Relaxed surfaces of GaZnN4Ba4 (Cmmm)

Miller indices refer to the conventional cell with roughly a = 5.9 Å, b = 12.9 Å, c = 5.9 Å. A slab's termination, or an adsorbate's site, needn't be the most stable one. Unless it was free, the lattice is the bulk crystal's, which may come from another functional.

A (001) slab (12 Ba, 3 Ga, 12 N and 3 Zn atoms), relaxed in r2SCAN+rVV10 with the first 10 atoms held:
30
Lattice="5.8977 0 0 -2.9489 6.3446 0 0 0 30.5405" pbc="T T F"
Ga 0 0 13.796
N 0 1.791 13.796
Ba 2.949 1.91 13.796
Ba 0 4.434 13.796
N 2.949 4.554 13.796
Zn 2.949 0 16.744
N 2.949 1.83 16.744
Ba 0 1.941 16.744
Ba 2.949 4.404 16.744
N 0 4.514 16.744
Ga 0 0 7.821
N 0 1.777 8.015
Ba 2.949 1.979 7.982
Ba 0 4.365 7.982
N 2.949 4.568 8.015
N 2.949 1.834 10.711
N 0 4.511 10.711
Zn 2.949 0 10.807
Ba 0 1.915 10.865
Ba 2.949 4.429 10.865
Ga 0 0 19.651
Ba 2.949 1.911 19.692
Ba 0 4.434 19.692
N 0 1.787 19.864
N 2.949 4.558 19.864
N 2.949 1.819 22.468
N 0 4.526 22.468
Zn 2.949 0 22.592
Ba 0 2.023 22.658
Ba 2.949 4.322 22.658
